Relaxed surfaces of Ge3Be10Te16 (P-43n)

Miller indices refer to the conventional cell with roughly a = 11.4 Å. A slab's termination, or an adsorbate's site, needn't be the most stable one. Unless it was free, the lattice is the bulk crystal's, which may come from another functional.

A (110) slab (40 Be, 12 Ge and 64 Te atoms), relaxed in r2SCAN+rVV10 with the first 58 atoms held:
116
Lattice="11.3838 0 0 0 16.0991 0 0 0 28.5763" pbc="T T F"
Te 4.183 2.051 11.181
Te 9.875 5.998 11.181
Be 2.862 0 11.266
Be 8.554 0 11.312
Be 2.862 8.05 11.312
Be 8.554 8.05 11.266
Te 4.373 9.967 11.263
Te 10.065 9.967 11.315
Ge 2.846 12.074 11.289
Ge 8.538 12.074 11.289
Te 4.373 14.182 11.315
Te 10.065 14.182 11.263
Te 9.875 2.051 11.397
Te 4.183 5.998 11.397
Te 1.43 0 13.292
Be 0 1.989 13.325
Ge 5.692 2.012 13.301
Te 1.509 3.917 13.262
Te 7.201 4.133 13.262
Ge 0 6.037 13.301
Be 5.692 6.061 13.325
Te 7.122 8.05 13.292
Te 1.472 8.184 13.314
Be 5.692 10.038 13.325
Be 0 14.11 13.325
Te 7.164 15.965 13.314
Te 1.319 12.048 13.397
Te 7.011 12.101 13.397
Te 9.912 10.049 15.18
Te 4.22 14.099 15.18
Be 2.812 0 15.314
Be 8.571 0 15.314
Te 9.954 2.022 15.314
Be 2.83 4.002 15.314
Be 8.522 4.048 15.314
Te 4.262 6.028 15.314
Be 2.879 8.05 15.314
Be 8.504 8.05 15.314
Te 4.262 10.072 15.314
Be 2.83 12.097 15.314
Be 8.522 12.052 15.314
Te 9.954 14.077 15.314
Te 4.22 2 15.448
Te 9.912 6.05 15.448
Te 7.011 3.998 17.231
Te 1.319 4.051 17.231
Te 1.43 0 17.336
Te 7.164 0.134 17.314
Be 0 1.989 17.303
Be 5.692 6.061 17.303
Te 1.472 7.915 17.314
Te 7.122 8.05 17.336
Be 5.692 10.038 17.303
Ge 0 10.062 17.326
Be 0 14.11 17.303
Ge 5.692 14.087 17.326
Te 7.201 11.967 17.365
Te 1.509 12.182 17.365
Te 4.13 10.041 6.733
Te 9.822 14.108 6.733
Te 4.323 1.998 7.139
Te 9.962 1.993 7.135
Te 4.27 6.057 7.135
Te 10.015 6.052 7.139
Te 10.049 10.107 7.158
Te 4.357 14.042 7.158
Be 3.156 8.201 7.664
Be 3.224 11.949 7.669
Be 8.915 12.2 7.669
Be 8.848 15.948 7.664
Be 3.186 3.973 7.782
Be 8.878 4.076 7.782
Be 8.961 8.087 7.78
Be 3.269 16.062 7.78
Be 5.661 1.953 9.202
Be 11.353 6.096 9.202
Be 11.362 10.062 9.211
Te 7.019 12.032 9.169
Te 1.327 12.117 9.169
Be 5.67 14.086 9.211
Ge 0.062 1.981 9.305
Ge 5.753 6.069 9.305
Te 1.425 8.065 9.305
Te 7.119 8.284 9.271
Te 1.428 15.864 9.271
Te 7.117 16.084 9.305
Te 7.166 3.888 9.374
Te 1.475 4.162 9.374
Te 4.166 10.174 19.231
Te 9.858 13.975 19.231
Be 8.588 0.021 19.329
Te 4.306 1.919 19.331
Te 9.998 6.131 19.331
Be 2.896 8.029 19.329
Be 2.807 0.032 19.364
Te 10.116 1.915 19.398
Ge 8.506 3.977 19.396
Ge 2.814 4.073 19.396
Te 4.424 6.134 19.398
Be 8.499 8.017 19.364
Te 9.83 10.087 19.429
Te 4.138 14.062 19.429
Be 6.098 1.956 20.89
Be 0.406 6.094 20.89
Be 0.288 9.973 20.912
Ge 6.081 10.168 20.942
Ge 0.39 13.981 20.942
Be 5.98 14.176 20.912
Te 1.585 8.084 21.423
Te 7.277 16.065 21.423
Te 7.13 3.968 21.536
Te 1.438 4.082 21.536
Te 7.309 8.081 21.496
Te 1.617 16.068 21.496
Te 1.21 11.874 21.979
Te 6.902 12.275 21.979

A (110) slab (40 Be, 12 Ge and 64 Te atoms), relaxed in r2SCAN+rVV10:
116
Lattice="11.3838 0 0 0 16.0991 0 0 0 30.4121" pbc="T T F"
Te 4.428 1.989 7.217
Te 9.611 9.551 7.154
Te 3.927 13.933 7.565
Te 9.348 5.285 7.654
Ge 3.541 4.46 7.91
Be 8.686 7.564 7.876
Be 3.197 0.08 7.988
Ge 5.497 10.162 8.835
Ge 11.247 14.207 8.781
Te 1.954 12.383 8.896
Te 1.336 7.87 8.988
Be 10.879 9.322 9.095
Te 7.218 16.056 9.069
Be 5.939 1.971 9.162
Te 1.336 3.903 9.218
Te 7.201 12.203 9.183
Te 1.322 0.307 9.327
Te 7.209 4.254 9.297
Be 11.269 5.905 9.324
Be 5.715 14.143 9.348
Te 6.908 7.913 9.389
Te 4.109 6.07 10.986
Te 9.84 2.048 11.05
Be 2.661 8.105 11.054
Be 8.497 16.058 11.139
Be 2.91 0.091 11.212
Te 4.388 2.098 11.179
Be 2.802 4.005 11.204
Te 4.165 10.059 11.178
Te 9.944 10.085 11.182
Be 2.942 12.15 11.178
Be 8.566 12.151 11.182
Te 10.025 14.095 11.198
Be 8.512 4.072 11.323
Be 8.511 8.06 11.251
Te 4.317 14.164 11.343
Te 9.944 6.051 11.358
Te 1.304 12.161 13.035
Ge 5.664 6.085 13.122
Te 7.022 12.074 13.114
Te 7.161 0.034 13.214
Be 5.722 2.017 13.211
Ge 11.369 2.032 13.163
Te 1.431 8.087 13.19
Te 7.118 8.25 13.228
Be 0.014 10.073 13.156
Te 1.504 16.013 13.192
Te 7.174 3.979 13.321
Te 1.518 4.131 13.259
Be 0.03 6.094 13.273
Be 5.746 14.16 13.282
Te 4.189 2.084 15.117
Te 10.074 14.208 15.091
Be 2.884 0.038 15.209
Be 8.576 0.038 15.203
Te 4.17 6.033 15.244
Te 9.862 6.033 15.169
Be 2.861 8.091 15.191
Be 8.553 8.091 15.221
Te 4.378 10.007 15.172
Te 10.07 10.007 15.24
Ge 2.839 12.113 15.171
Ge 8.531 12.113 15.241
Te 9.881 2.084 15.295
Te 4.382 14.208 15.321
Te 1.482 3.979 17.091
Be 5.721 6.094 17.14
Be 0.054 14.16 17.13
Te 1.469 0.034 17.198
Be 0.03 2.017 17.201
Ge 5.677 2.032 17.249
Te 7.21 4.131 17.153
Te 7.123 8.087 17.222
Te 1.426 8.25 17.184
Te 7.196 16.013 17.22
Ge 11.356 6.085 17.29
Be 5.706 10.073 17.256
Te 1.33 12.074 17.298
Te 6.996 12.161 17.377
Be 2.82 4.072 19.089
Te 4.252 6.051 19.054
Te 10.009 14.164 19.069
Be 8.602 0.091 19.2
Te 10.08 2.098 19.233
Be 8.493 4.005 19.208
Be 2.819 8.06 19.161
Te 4.253 10.085 19.23
Te 9.857 10.059 19.234
Be 8.634 12.15 19.234
Be 2.874 12.151 19.231
Te 4.333 14.095 19.214
Be 2.805 16.058 19.273
Te 4.148 2.048 19.362
Te 9.801 6.07 19.426
Be 8.353 8.105 19.359
Te 1.216 7.913 21.023
Te 7.014 0.307 21.085
Te 1.517 4.254 21.115
Be 5.577 5.905 21.088
Be 0.024 14.143 21.064
Be 0.247 1.971 21.25
Te 7.028 3.903 21.194
Te 1.509 12.203 21.229
Be 5.187 9.322 21.317
Te 1.526 16.056 21.343
Te 7.028 7.87 21.424
Te 7.646 12.383 21.516
Ge 11.189 10.162 21.577
Ge 5.555 14.207 21.631
Be 8.889 0.08 22.424
Ge 9.233 4.46 22.503
Be 2.995 7.564 22.536
Te 3.656 5.285 22.759
Te 9.619 13.933 22.847
Te 10.12 1.989 23.195
Te 3.919 9.551 23.259

A (100) slab (20 Be, 6 Ge and 32 Te atoms), relaxed in r2SCAN+rVV10 with the first 29 atoms held:
58
Lattice="11.3838 0 0 0 11.3838 0 0 0 27.1371" pbc="T T F"
Te 7.164 1.509 11.262
Te 4.22 9.875 11.262
Te 1.43 1.43 11.372
Te 4.373 4.183 11.414
Te 7.011 7.201 11.414
Te 9.954 9.954 11.372
Te 10.065 4.22 11.452
Te 1.319 7.164 11.452
Be 0 0 12.755
Ge 5.692 0 12.788
Be 8.554 2.83 12.772
Be 2.862 2.862 12.805
Be 5.692 5.692 12.822
Be 8.522 8.522 12.805
Be 2.83 8.554 12.772
Te 1.472 4.373 14.125
Te 9.912 7.011 14.125
Te 9.875 1.319 14.163
Te 7.122 4.262 14.205
Te 4.262 7.122 14.205
Te 1.509 10.065 14.163
Te 4.183 1.472 14.315
Te 7.201 9.912 14.315
Ge 0 2.846 15.634
Be 5.692 2.879 15.634
Be 2.879 5.692 15.634
Be 8.504 5.692 15.634
Ge 0 8.538 15.634
Be 5.692 8.504 15.634
Be 0 0 8.413
Te 9.806 1.583 8.407
Te 1.578 9.801 8.407
Te 1.005 4.694 8.495
Te 10.379 6.69 8.495
Ge 8.246 5.314 9.798
Ge 3.138 6.069 9.798
Be 11.329 2.936 9.944
Be 0.055 8.448 9.944
Be 8.947 0.367 10.273
Be 2.437 11.017 10.273
Te 7.254 1.359 16.818
Te 4.129 10.025 16.818
Te 4.304 4.347 17.02
Te 7.08 7.037 17.02
Te 9.877 4.402 17.18
Te 1.507 6.982 17.18
Te 1.261 1.452 17.42
Te 10.123 9.932 17.42
Be 3.157 2.58 18.076
Be 8.006 3.19 18.086
Be 3.378 8.193 18.086
Be 8.227 8.803 18.076
Ge 5.692 0 18.436
Be 5.692 5.692 18.598
Te 4.341 1.626 19.919
Te 6.914 4.074 19.921
Te 4.47 7.31 19.921
Te 7.043 9.758 19.919

A (210) slab (60 Be, 18 Ge and 96 Te atoms), relaxed in r2SCAN+rVV10 with the first 92 atoms held:
174
Lattice="11.3838 0 0 0 25.455 0 0 0 30.7268" pbc="T T F"
Ge 5.692 2.545 11.588
Be 0 2.575 11.573
Be 2.83 8.888 11.58
Be 8.522 8.931 11.595
Be 5.692 15.243 11.603
Be 2.862 21.644 11.566
Be 8.554 21.63 11.609
Te 4.183 23.617 12.134
Te 1.43 4.452 12.233
Te 4.262 10.809 12.221
Te 7.164 4.586 12.255
Te 1.319 17.127 12.306
Te 7.011 17.177 12.323
Te 9.875 23.549 12.339
Te 9.912 10.788 12.355
Be 0 6.349 12.83
Be 2.879 12.727 12.86
Be 8.504 12.727 12.86
Be 0 19.106 12.89
Te 9.875 1.906 13.382
Te 1.319 8.328 13.415
Te 7.011 8.278 13.398
Te 9.912 14.667 13.365
Te 4.262 14.646 13.5
Te 7.164 20.869 13.466
Te 1.43 21.003 13.488
Te 4.183 1.838 13.587
Be 8.554 3.825 14.112
Be 5.692 10.212 14.118
Be 8.522 16.524 14.126
Be 2.83 16.567 14.14
Be 0 22.88 14.148
Ge 5.692 22.909 14.133
Be 2.862 3.811 14.155
Te 4.22 18.509 14.646
Te 4.373 5.645 14.714
Te 1.472 11.968 14.715
Te 1.509 24.729 14.699
Te 10.065 5.629 14.765
Te 7.122 12.088 14.779
Te 9.954 18.446 14.766
Te 7.201 24.933 14.767
Ge 0 1.273 15.406
Be 5.692 1.288 15.436
Ge 2.846 7.636 15.406
Ge 8.538 7.636 15.406
Ge 0 14 15.406
Be 5.692 13.985 15.376
Be 2.812 20.364 15.406
Be 8.571 20.364 15.406
Te 7.122 3.185 16.033
Te 10.065 9.644 16.047
Te 7.201 15.795 16.045
Te 9.954 22.282 16.045
Te 1.472 3.305 16.097
Te 4.373 9.628 16.098
Te 1.509 15.999 16.113
Te 4.22 22.219 16.166
Be 5.692 5.061 16.694
Be 8.554 11.448 16.7
Be 2.862 11.462 16.657
Be 0 17.848 16.664
Ge 5.692 17.818 16.679
Be 2.83 24.161 16.671
Be 8.522 24.204 16.686
Te 4.183 13.435 17.225
Te 4.262 0.627 17.312
Te 1.43 19.725 17.324
Te 7.164 19.859 17.346
Te 9.912 0.606 17.446
Te 1.319 6.945 17.397
Te 7.011 6.995 17.414
Te 9.875 13.367 17.43
Be 0 21.622 17.921
Be 2.879 2.545 17.951
Be 8.504 2.545 17.951
Be 0 8.924 17.981
Te 9.912 4.485 18.456
Te 9.875 17.179 18.473
Te 1.319 23.601 18.506
Te 7.011 23.551 18.489
Te 4.262 4.464 18.591
Te 7.164 10.687 18.557
Te 1.43 10.821 18.579
Te 4.183 17.111 18.678
Be 5.692 0.03 19.209
Be 8.522 6.342 19.217
Be 2.83 6.385 19.231
Be 0 12.698 19.239
Ge 5.692 12.727 19.224
Be 2.862 19.084 19.246
Be 8.554 19.098 19.203
Te 0.967 1.498 7.404
Te 4.198 20.667 7.995
Te 10.02 12.19 8.249
Te 7.261 18.455 8.219
Te 10.233 25.18 8.231
Te 1.475 5.623 8.28
Te 7.231 5.716 8.26
Te 4.398 11.939 8.332
Te 4.339 24.865 8.308
Be 0.307 3.577 8.355
Be 3.328 22.818 8.599
Be 6.466 20.543 8.799
Be 2.802 1.114 9.162
Ge 5.836 7.642 9.155
Te 10.089 15.857 9.381
Be 8.837 1.207 9.504
Te 4.203 3.165 9.492
Be 0.326 7.341 9.494
Te 1.538 9.391 9.537
Be 3.339 13.617 9.507
Be 8.921 13.884 9.511
Te 7.325 9.712 9.616
Te 4.352 15.781 9.622
Te 1.338 22.154 9.65
Te 7.466 22.505 9.609
Te 9.833 3.308 9.75
Ge 2.375 17.658 9.899
Be 5.704 24.079 10.212
Be 2.824 5.034 10.277
Be 8.406 5.217 10.292
Be 5.668 11.425 10.256
Ge 11.367 11.418 10.26
Ge 8.577 17.728 10.277
Ge 0.093 24.252 10.461
Te 4.131 19.721 10.637
Te 7.167 0.479 10.965
Te 4.208 6.93 11.049
Te 9.914 7.004 10.983
Te 7.098 13.346 10.975
Te 1.469 13.45 11.002
Te 10.061 19.779 10.959
Te 1.575 0.755 11.204
Te 1.574 14.511 19.649
Te 4.191 8.343 19.744
Te 1.457 1.772 19.795
Te 7.097 1.921 19.828
Te 9.91 8.283 19.825
Te 4.119 21.073 19.781
Te 10.071 20.926 19.892
Be 5.996 16.962 20.148
Ge 11.375 3.814 20.526
Be 8.49 10.159 20.518
Te 6.842 14.752 20.547
Ge 0.278 16.623 20.454
Ge 8.546 22.997 20.538
Be 5.643 3.813 20.565
Be 2.793 10.206 20.567
Be 8.568 16.844 20.559
Ge 2.435 22.976 20.88
Te 7.325 5.544 21.249
Te 9.947 12.042 21.156
Be 5.91 20.844 21.169
Te 4.355 24.921 21.178
Be 8.896 1.362 21.305
Be 3.331 1.616 21.293
Te 1.539 5.827 21.261
Be 0.317 7.858 21.294
Te 4.241 12.048 21.335
Te 1.765 18.479 21.285
Te 7.148 18.64 21.285
Ge 6.014 7.726 21.415
Be 8.986 14.171 21.374
Te 10.045 24.834 21.521
Be 2.386 13.546 21.653
Te 9.938 16.059 22.375
Te 9.951 3.119 22.523
Te 4.364 3.303 22.475
Te 1.476 9.512 22.513
Te 7.259 9.584 22.534
Te 7.107 22.231 22.537
Be 0.463 11.653 22.627
Te 1.448 13.417 23.733

A (221) slab (60 Be, 18 Ge and 96 Te atoms), relaxed in r2SCAN+rVV10 with the first 67 atoms held:
174
Lattice="16.0991 0 0 8.0496 24.1487 0 0 0 25.3021" pbc="T T F"
Te 2.051 2.566 10.546
Te 9.967 2.772 10.532
Te 14.099 14.667 10.583
Ge 6.037 10.062 10.947
Be 14.11 10.07 10.925
Be 18.088 10.07 10.925
Ge 10.062 22.136 10.947
Be 14.11 22.128 10.969
Be 18.088 22.128 10.969
Te 12.048 11.338 11.297
Te 16.099 11.407 11.433
Te 8.184 11.454 11.426
Te 7.915 23.52 11.449
Te 16.099 23.488 11.414
Te 12.182 23.572 11.413
Te 3.917 11.472 11.487
Te 20.15 23.348 11.476
Be 8.05 6.716 11.922
Ge 12.074 6.708 11.896
Be 16.099 6.731 11.879
Be 8.05 18.751 11.884
Be 12.052 18.767 11.89
Be 16.099 18.814 11.907
Be 20.147 18.767 11.89
Te 18.15 8.004 12.24
Te 22.149 20.123 12.227
Te 5.998 7.932 12.443
Te 14.182 8.139 12.429
Te 9.967 8.156 12.38
Te 14.077 20.118 12.368
Te 18.121 20.118 12.368
Te 10.049 20.033 12.48
Ge 6.037 3.354 12.844
Be 6.061 15.436 12.822
Be 10.038 15.436 12.822
Ge 18.112 15.428 12.844
Be 1.989 3.346 12.867
Be 14.11 3.346 12.867
Te 12.101 16.704 13.194
Te 8.184 4.737 13.347
Te 16.099 4.705 13.312
Te 3.917 4.79 13.311
Te 8.05 16.773 13.33
Te 15.965 16.82 13.323
Te 12.048 4.566 13.374
Te 20.232 16.838 13.384
Be 16.099 0.032 13.804
Be 8.05 12.097 13.777
Ge 12.074 12.074 13.793
Be 16.099 12.082 13.82
Be 12.097 24.134 13.788
Be 16.099 24.117 13.782
Be 20.101 24.134 13.788
Te 10.049 1.34 14.124
Te 5.998 13.371 14.137
Te 2.022 1.335 14.265
Te 14.077 1.335 14.265
Te 18.15 13.299 14.34
Te 9.967 13.505 14.327
Te 14.182 13.523 14.277
Te 6.05 1.251 14.378
Ge 18.112 8.72 14.742
Be 14.11 20.803 14.719
Be 18.088 20.803 14.719
Ge 22.136 20.795 14.742
Be 6.061 8.712 14.764
Be 10.038 8.712 14.764
Ge 9.985 11.619 6.611
Te 3.813 0.741 7.042
Te 12.123 0.823 7.468
Te 16.115 0.903 7.587
Te 8.026 0.969 7.557
Te 16.1 12.883 7.575
Te 20.084 12.925 7.559
Te 12.154 12.992 7.616
Te 7.999 13.058 7.551
Ge 19.953 19.935 7.624
Be 9.941 23.669 7.704
Ge 13.989 23.779 7.713
Be 22.187 23.763 7.72
Be 14.096 11.681 7.789
Be 18.142 11.718 7.797
Te 6.025 9.482 8.334
Te 10.007 9.457 8.385
Te 10.089 21.403 8.404
Te 22.079 21.497 8.363
Te 14.057 9.38 8.492
Te 18.144 9.384 8.485
Te 18.056 21.656 8.544
Ge 1.856 4.367 8.554
Be 4.098 8.113 8.628
Be 11.93 8.219 8.622
Be 8.04 8.257 8.577
Be 7.956 20.372 8.603
Te 13.938 21.346 8.599
Be 16.125 8.163 8.713
Ge 14.081 16.578 8.671
Be 16.126 20.36 8.754
Te 4.01 5.918 9.328
Te 12.131 5.956 9.319
Te 8.043 18.1 9.423
Be 6.021 4.808 9.53
Be 10.055 4.857 9.51
Te 15.985 6.009 9.532
Te 8.03 6.064 9.469
Te 16.164 18.134 9.521
Te 12.047 18.184 9.492
Be 5.972 16.922 9.607
Be 10.121 16.89 9.611
Te 20.03 18.032 9.563
Be 8.03 13.399 9.91
Be 20.084 13.365 9.899
Be 8.08 1.339 9.97
Ge 12.112 1.335 9.96
Be 16.13 1.359 10.031
Be 12.12 13.417 10.011
Be 16.091 13.392 9.995
Te 5.999 2.589 10.334
Te 18.095 14.755 10.31
Te 14.195 2.8 10.487
Te 6.023 14.721 10.464
Te 10.057 14.708 10.479
Te 4.131 10.178 15.098
Te 8.266 22.134 15.132
Te 15.91 10.049 15.22
Te 8.048 10.091 15.177
Te 16.079 22.132 15.204
Te 12.103 22.182 15.242
Te 12.083 9.922 15.29
Te 20.038 22.24 15.349
Be 16.142 5.512 15.541
Be 4.132 5.355 15.69
Be 11.998 5.406 15.702
Be 7.995 5.477 15.707
Ge 12.029 17.408 15.736
Be 16.158 17.449 15.694
Be 8.067 17.507 15.668
Te 6.025 6.803 16.213
Te 10.055 6.768 16.242
Te 18.149 6.638 16.301
Te 9.983 18.883 16.267
Te 14.192 18.889 16.253
Te 17.949 18.948 16.305
Te 22.217 18.806 16.37
Be 2.743 1.751 16.567
Ge 9.809 2.022 16.644
Be 13.991 2.253 16.564
Te 14.114 6.404 16.575
Be 18.024 14.192 16.633
Ge 5.976 14.38 16.567
Be 14.095 14.12 16.704
Ge 4.35 0.014 16.943
Be 7.934 23.428 17.014
Te 16.055 15.525 17.15
Te 19.883 15.711 17.116
Te 11.938 3.435 17.195
Te 7.747 3.534 17.19
Be 3.965 11.322 17.15
Be 8.148 11.34 17.223
Be 16.106 11.363 17.201
Te 12.054 15.334 17.246
Te 8.092 15.674 17.239
Te 4.042 3.592 17.328
Be 11.955 11.293 17.283
Be 16.075 23.232 17.335
Te 15.47 4.056 17.363
Te 14.056 12.125 18.131
Te 6.016 12.198 18.089
Te 18.112 12.201 18.14
Te 18.107 24.1 18.156
Te 1.413 0.545 18.276
Te 14.546 0.586 18.287
Te 10.034 11.992 18.38
Te 14.255 23.944 18.618

A (211) slab (60 Be, 18 Ge and 96 Te atoms), relaxed in r2SCAN+rVV10 with the first 88 atoms held:
174
Lattice="16.0991 0 0 0 19.7173 0 0 0 29.3746" pbc="T T F"
Te 12.048 5.769 11.61
Te 4.051 15.627 11.61
Be 0 8.196 11.723
Be 4.002 8.206 11.737
Be 12.097 8.206 11.737
Be 0 18.055 11.723
Be 4.002 18.065 11.737
Be 12.097 18.065 11.737
Te 0 5.747 11.761
Te 3.917 5.769 11.843
Te 8.184 5.789 11.783
Be 8.05 8.235 11.777
Te 0 15.606 11.761
Te 7.915 15.648 11.783
Te 12.182 15.627 11.843
Be 8.05 18.094 11.777
Te 2 9.119 12.795
Te 14.099 18.977 12.795
Ge 2.012 1.643 12.912
Be 6.061 1.624 12.926
Be 10.038 1.624 12.926
Te 14.099 8.899 12.95
Te 6.028 9.033 12.906
Te 10.072 9.033 12.906
Be 6.061 11.482 12.926
Be 10.038 11.482 12.926
Ge 14.087 11.502 12.912
Te 2 18.758 12.95
Te 6.028 18.892 12.906
Te 10.072 18.892 12.906
Te 12.101 2.327 14.044
Te 3.998 12.186 14.044
Te 4.133 2.546 14.122
Te 8.05 2.476 14.074
Te 15.965 2.483 14.121
Be 0 4.92 14.1
Ge 12.074 4.929 14.074
Be 8.05 4.957 14.074
Te 0.134 12.341 14.121
Te 8.05 12.335 14.074
Te 11.967 12.405 14.122
Be 0 14.779 14.1
Ge 4.025 14.788 14.074
Be 8.05 14.816 14.074
Te 5.998 5.789 15.103
Te 10.101 15.648 15.103
Te 2.051 5.613 15.228
Ge 2.012 8.216 15.236
Be 6.061 8.235 15.222
Be 10.038 8.235 15.222
Te 14.048 15.472 15.228
Be 6.061 18.094 15.222
Be 10.038 18.094 15.222
Ge 14.087 18.074 15.236
Te 9.967 5.789 15.336
Te 14.182 5.832 15.305
Te 6.132 15.648 15.336
Te 1.917 15.691 15.305
Te 12.101 9.055 16.258
Te 3.998 18.914 16.258
Be 4.048 1.634 16.384
Be 8.05 1.624 16.37
Be 12.052 1.634 16.384
Be 0 1.662 16.425
Te 8.05 9.033 16.409
Te 15.965 9.075 16.43
Be 0 11.521 16.425
Be 4.048 11.492 16.384
Be 8.05 11.482 16.37
Be 12.052 11.492 16.384
Te 0.134 18.934 16.43
Te 8.05 18.892 16.409
Te 4.133 9.055 16.49
Te 11.967 18.914 16.49
Te 10.049 2.546 17.442
Te 6.05 12.405 17.442
Te 6.05 2.327 17.597
Te 2.022 2.461 17.554
Te 14.077 2.461 17.554
Be 1.989 4.91 17.573
Ge 6.037 4.929 17.559
Be 14.11 4.91 17.573
Te 10.049 12.186 17.597
Te 2.022 12.319 17.554
Te 14.077 12.319 17.554
Be 1.989 14.769 17.573
Ge 10.062 14.788 17.559
Be 14.11 14.769 17.573
Te 0.034 12.298 7.181
Te 15.321 2.606 7.704
Be 0.053 14.523 7.851
Be 15.803 4.969 8.063
Te 1.926 5.664 8.184
Te 13.656 5.899 8.246
Te 2.222 15.424 8.226
Te 14.019 15.507 8.204
Ge 11.803 1.576 8.851
Be 1.85 7.923 8.864
Be 13.756 8.108 8.945
Be 2.145 17.635 8.911
Be 14.138 17.748 8.854
Ge 4.006 11.521 9.019
Ge 6.052 17.053 9.162
Te 3.993 8.82 9.379
Te 8.742 8.939 9.4
Te 15.941 9.092 9.429
Be 0.06 11.605 9.441
Te 12.03 18.661 9.38
Te 0.099 18.821 9.385
Te 8.117 18.757 9.413
Te 4.096 18.877 9.401
Be 0.187 1.503 9.599
Te 11.825 9.388 9.623
Be 8.215 11.173 10.038
Be 7.958 1.332 10.074
Te 14.054 2.543 10.211
Ge 6.056 5.088 10.336
Ge 10.052 15.06 10.265
Te 14.049 12.351 10.447
Te 2.123 2.512 10.468
Be 14.084 5.084 10.543
Te 5.926 2.384 10.593
Te 9.962 2.474 10.606
Be 1.991 4.983 10.568
Te 6.155 12.246 10.561
Te 10.153 12.39 10.64
Be 1.992 14.721 10.583
Be 14.089 14.827 10.566
Te 2.041 12.274 10.713
Te 12.016 5.642 18.647
Te 4.11 15.452 18.602
Te 12.203 15.892 18.64
Te 0.004 5.694 18.693
Te 3.906 5.944 18.696
Be 8.116 8.183 18.698
Be 16.067 8.186 18.7
Te 16.083 15.576 18.726
Be 8 18.089 18.708
Be 16.009 18.081 18.732
Ge 12.004 8.281 18.756
Ge 4.054 18.09 18.763
Te 8.01 5.774 18.975
Te 8.136 15.685 19.03
Ge 5.649 11.176 19.65
Ge 10.495 1.415 19.697
Be 14.204 1.504 19.8
Be 1.929 11.315 19.835
Be 2.008 1.611 19.865
Be 14.209 11.526 19.869
Te 1.9 8.781 20.028
Te 14.151 9.079 19.981
Te 1.877 18.851 20.006
Te 9.95 8.995 20.072
Te 6.113 18.801 20.099
Te 14.235 18.853 20.12
Te 6.272 8.867 20.194
Te 9.835 18.823 20.232
Be 3.616 4.507 20.509
Be 12.471 14.578 20.49
Be 3.301 14.561 20.64
Be 12.889 4.845 20.667
Be 0.117 4.68 20.965
Be -0.001 14.498 20.998
Te 0.001 2.233 21.14
Te 3.938 2.307 21.121
Te 0.095 12.068 21.112
Te 12.33 2.511 21.189
Te 3.857 12.237 21.171
Te 12.477 12.455 21.411
Ge 0.702 7.412 22.115
Te 1.856 15.48 22.174
Te 2.16 5.141 22.29
Te 14.438 5.637 22.275
Te 13.941 14.761 22.275
